Relaxed surfaces of Mo3Al8 (C2/m)

Miller indices refer to the conventional cell with roughly a = 9.2 Å, b = 3.6 Å, c = 10.0 Å, beta = 100.9°. A slab's termination, or an adsorbate's site, needn't be the most stable one. Unless it was free, the lattice is the bulk crystal's, which may come from another functional.

A (113) slab (40 Al and 15 Mo atoms), relaxed in r2SCAN:
55
Lattice="4.9334 0 0 2.2494 14.6361 0 0 0 23.9998" pbc="T T F"
Al 2.775 2.457 7.181
Al 5.262 3.813 7.238
Al 0.33 1.069 7.335
Al 5.215 6.372 7.348
Al 2.836 7.782 7.346
Al 5.209 11.809 7.426
Al 2.603 13.106 7.369
Mo 2.72 5.113 7.549
Al 5.193 9.232 7.613
Mo 5.02 14.464 7.699
Mo 2.762 10.453 7.872
Al 3.827 1.197 9.646
Al 3.825 3.821 9.563
Al 1.333 5.145 9.63
Mo 1.287 7.714 9.561
Mo 1.366 2.498 9.68
Al 3.785 6.445 9.664
Al 6.073 13.136 9.723
Al 3.564 14.514 9.72
Mo 3.579 11.842 9.842
Al 3.653 9.028 9.918
Al 6.082 10.392 9.938
Mo 4.895 5.158 11.786
Al 2.466 1.322 11.933
Al 4.963 2.623 11.903
Al 2.487 4.015 11.862
Mo 0 0 12
Al 2.319 6.727 11.954
Al 4.864 7.909 12.046
Al 4.695 10.621 12.138
Al 2.219 12.013 12.097
Al 4.716 13.314 12.067
Mo 2.288 9.478 12.214
Al 1.101 4.244 14.062
Al 3.53 5.608 14.082
Mo 3.603 2.794 14.158
Al 3.619 0.122 14.28
Al 1.11 1.5 14.277
Al 3.398 8.191 14.336
Mo 5.817 12.138 14.32
Mo 5.896 6.923 14.439
Al 5.85 9.491 14.37
Al 3.357 10.816 14.437
Al 3.356 13.439 14.354
Mo 4.421 4.183 16.128
Mo 2.163 0.172 16.301
Al 1.989 5.404 16.387
Mo 4.463 9.523 16.451
Al 4.579 1.531 16.631
Al 1.973 2.827 16.574
Al 4.347 6.854 16.654
Al 1.968 8.265 16.652
Al 6.852 13.568 16.665
Al 1.921 10.823 16.762
Al 4.408 12.18 16.819

A (31-2) slab (40 Al and 15 Mo atoms), relaxed in r2SCAN:
55
Lattice="7.1222 0 0 0.3442 10.3618 0 0 0 23.6268" pbc="T T F"
Al 0.739 7.124 7.145
Al 3.712 0.412 7.167
Al 3.368 7.967 7.245
Al 5.142 6.091 7.277
Al 1.413 9.928 7.25
Al 6.375 1.38 7.38
Al 4.388 3.346 7.393
Al 7.129 4.183 7.437
Mo 2.512 5.183 7.455
Mo 5.923 8.911 7.485
Mo 1.847 2.251 7.575
Mo 6.887 6.03 9.451
Al 2.349 6.788 9.537
Al 4.978 7.753 9.527
Al 0.507 8.719 9.512
Al 5.387 0.192 9.56
Al 0.939 1.12 9.642
Al 3.54 2.106 9.618
Al 4.266 4.927 9.638
Mo 3.13 9.629 9.573
Mo 6.164 2.85 9.684
Al 1.62 4.003 9.652
Al 5.957 4.718 11.735
Mo 4.096 6.777 11.717
Al 6.715 7.507 11.736
Al 2.192 8.493 11.746
Mo 0 0 11.813
Al 2.621 0.927 11.835
Al 4.845 9.435 11.792
Al 5.274 1.869 11.881
Al 0.751 2.855 11.89
Mo 3.371 3.585 11.909
Al 1.509 5.643 11.892
Mo 1.303 7.512 13.943
Al 3.201 5.435 13.989
Al 5.847 6.359 13.974
Al 3.926 8.255 14.009
Al 6.527 9.242 13.985
Mo 4.336 0.733 14.054
Al 6.959 1.642 14.114
Al 2.488 2.609 14.1
Al 5.117 3.574 14.089
Al 2.08 10.17 14.067
Mo 0.58 4.331 14.176
Mo 1.544 1.45 16.142
Mo 5.62 8.111 16.051
Mo 4.954 5.179 16.172
Al 0.338 6.179 16.19
Al 3.078 7.015 16.234
Al 1.091 8.981 16.247
Al 2.324 4.271 16.35
Al 6.054 0.434 16.376
Al 4.098 2.394 16.382
Al 6.728 3.238 16.481
Al 3.754 9.95 16.459

A (112) slab (32 Al and 12 Mo atoms), relaxed in r2SCAN:
44
Lattice="4.9334 0 0 0.9122 12.3481 0 0 0 25.091" pbc="T T F"
Al 3.804 8.699 7.454
Al 1.464 4.802 7.9
Al 3.814 6.212 7.922
Mo 1.332 7.601 7.917
Al 3.859 3.366 8.14
Al 3.922 0.812 8.467
Mo 1.373 2.166 8.553
Al 2.361 11.836 8.726
Al 4.843 10.464 9.172
Mo 2.262 9.228 9.655
Al 4.726 7.797 10.008
Mo 4.867 5.096 10.085
Al 2.266 6.497 10.18
Al 2.436 3.888 10.402
Al 4.935 2.575 10.599
Al 2.493 1.272 10.762
Mo 0.939 12.308 11.117
Al 3.384 11.056 11.416
Al 0.876 9.791 11.79
Al 3.348 8.457 12.101
Mo 0.948 7.322 12.394
Al 3.523 5.758 12.473
Al 0.985 4.552 12.618
Mo 3.56 2.988 12.697
Al 1.161 1.853 12.99
Al 3.632 0.519 13.301
Al 2.036 11.602 13.675
Mo 4.482 10.35 13.974
Al 2.015 9.038 14.329
Al 4.506 7.735 14.492
Al 2.073 6.422 14.689
Al 2.243 3.813 14.911
Mo 4.574 5.214 15.006
Al 4.716 2.513 15.083
Mo 2.246 1.082 15.436
Al 5.511 12.194 15.919
Al 3.06 10.822 16.365
Mo 3.135 8.143 16.538
Al 5.52 9.498 16.624
Al 0.65 6.944 16.951
Mo 3.177 2.709 17.174
Al 0.694 4.098 17.169
Al 3.045 5.508 17.191
Al 0.705 1.611 17.637

A (10-1) slab (24 Al and 9 Mo atoms), relaxed in r2SCAN:
33
Lattice="3.6323 0 0 0 12.2441 0 0 0 26.1019" pbc="T T F"
Al 0 3.596 7.45
Al 1.816 1.72 8.32
Al 0 6.482 8.278
Al 0 9.411 8.723
Mo 1.816 4.624 8.946
Mo 0 0.063 9.441
Mo 1.816 7.681 9.842
Al 0 2.868 10.007
Al 1.816 10.474 10.218
Al 0 5.676 10.754
Al 1.816 0.986 10.975
Al 0 8.572 11.412
Al 1.816 3.818 11.764
Al 0 11.346 11.994
Al 1.816 6.677 12.427
Mo 0 1.822 12.608
Mo 1.816 9.517 13.051
Mo 0 4.969 13.494
Al 1.816 0.114 13.675
Al 0 7.689 14.108
Al 1.816 2.972 14.337
Al 0 10.463 14.69
Al 1.816 5.805 15.127
Al 0 1.115 15.348
Al 1.816 8.561 15.883
Al 0 3.922 16.094
Mo 1.816 11.354 16.26
Mo 0 6.728 16.66
Mo 1.816 2.167 17.156
Al 0 9.624 17.379
Al 0 0.308 17.824
Al 1.816 5.071 17.782
Al 0 3.195 18.652
